Relaxed structures: In0.1875Al0.0625Ga0.75As/Al0.125Ga0.875As0.75Sb0.25 on GaAs(001)

Each layer is strained to the substrate's lattice, and an alloy is one quasirandom cell.

Bulk Al0.125Ga0.875As0.75Sb0.25, strained in its (001) plane (2 Al, 12 As, 14 Ga and 4 Sb atoms), relaxed in r2SCAN+rVV10:
32
Lattice="7.9917 0 0 0 7.9917 0 0 0 11.7471" pbc="T T T"
Ga 7.97 0.013 0.723
Ga 7.988 3.987 0.705
Ga 3.991 3.998 0.887
Al 4.002 7.99 0.945
As 1.931 0.018 2.235
As 6.049 0.016 2.234
As 1.942 3.978 2.225
As 6.04 3.979 2.224
Ga 1.891 5.989 3.617
Ga 6.095 6.003 3.599
Al 1.977 2 3.697
Ga 6.016 1.985 3.681
As 4.01 1.975 5.117
As 7.981 1.983 5.117
Sb 4.008 6.004 5.116
As 7.975 6.011 5.114
Ga 7.918 3.996 6.479
Ga 7.987 0.005 6.565
Ga 4.098 3.9 6.607
Ga 3.999 0.081 6.682
As 6.04 0.015 8.05
As 6.059 3.981 8.043
As 1.95 0.02 8.052
Sb 1.962 3.984 8.051
Ga 6.1 1.999 9.483
Ga 6.082 5.994 9.463
Ga 1.91 6.086 9.546
Ga 1.892 1.913 9.57
Sb 4.015 1.978 11.034
As 7.97 1.986 11.035
Sb 4.016 6.015 11.033
As 7.972 6.011 11.026

A superlattice of the two layers (5 Al, 43 As, 38 Ga, 5 In and 5 Sb atoms), relaxed in r2SCAN:
96
Lattice="7.9917 0 0 0 7.9917 0 0 0 35.0577" pbc="T T T"
In 0.026 0.019 0.689
Ga 3.97 0.114 0.745
Ga 3.976 3.886 0.698
Ga 0.03 3.967 0.686
As 5.99 3.889 2.062
As 5.913 0.122 2.183
As 2.016 3.972 2.165
As 2.078 0.019 2.283
Ga 2.051 5.958 3.634
In 5.954 5.965 3.611
Ga 2.012 2.031 3.668
Ga 5.972 2.044 3.652
As 7.983 2.098 5.039
As 3.995 2.019 5.126
As 0.093 5.898 5.074
As 3.916 5.993 5.203
In 0.008 0.01 6.575
Ga 3.978 0.024 6.592
Al 0.013 3.992 6.571
Ga 3.981 3.989 6.581
As 2.007 3.988 8.006
As 5.981 4.002 7.986
As 2.084 0.009 8.119
As 5.9 0.001 8.099
Ga 2.029 2.035 9.466
Ga 5.95 2.037 9.464
Ga 2.033 5.958 9.472
Ga 5.951 5.961 9.47
As 0.005 2.086 10.809
As 7.989 5.907 10.831
As 3.977 2.022 10.932
As 3.992 5.977 10.953
In 0.018 0.013 12.35
Ga 0.014 3.982 12.329
Ga 3.974 0.015 12.352
Ga 3.981 3.988 12.381
As 6.005 3.918 13.739
As 5.896 0.091 13.821
As 1.988 4.001 13.815
As 2.09 7.983 13.905
Ga 2.022 2.021 15.27
Ga 5.968 2.027 15.274
Ga 2.011 5.967 15.3
In 5.981 5.976 15.305
As 0.005 2.002 16.665
As 3.99 2.027 16.734
As 0.095 5.989 16.807
As 3.898 5.973 16.835
Ga 0.035 0.047 18.141
Al 3.968 0.024 18.161
Ga 0.02 3.947 18.16
Ga 3.977 3.977 18.22
As 6.006 0.025 19.523
As 1.993 0.047 19.614
As 1.977 3.947 19.634
As 6.013 3.969 19.588
Ga 6.07 6.021 20.925
Ga 5.992 1.965 21.028
Ga 1.918 5.995 20.97
Al 2.004 1.991 21.104
As 7.969 6.016 22.436
As 4.024 1.965 22.516
As 7.968 1.977 22.463
Sb 4.015 6.002 22.491
Ga 7.92 4 23.824
Ga 7.983 7.991 23.91
Ga 4.107 3.899 23.985
Ga 4.003 0.068 24.067
As 1.939 0.015 25.414
As 6.052 0.009 25.415
Sb 1.958 3.982 25.419
As 6.072 3.982 25.411
Ga 6.103 1.994 26.847
Ga 6.088 5.995 26.829
Ga 1.885 1.903 26.942
Ga 1.903 6.089 26.917
Sb 4.019 1.956 28.401
As 7.963 1.976 28.413
Sb 4.022 6.033 28.394
As 7.966 6.011 28.402
Ga 7.985 3.986 29.821
Ga 7.951 0.006 29.86
Ga 3.995 3.999 29.963
Al 4.019 7.984 30.091
As 1.961 3.984 31.305
As 6.022 3.978 31.326
As 1.926 0.004 31.353
As 6.056 0.009 31.423
Ga 1.903 5.97 32.733
Al 1.981 2.013 32.766
Ga 6.007 2.026 32.832
Ga 6.09 5.956 32.763
As 3.963 1.991 34.229
As 0.03 2.092 34.203
As 0.01 5.895 34.246
Sb 3.988 6.004 34.277
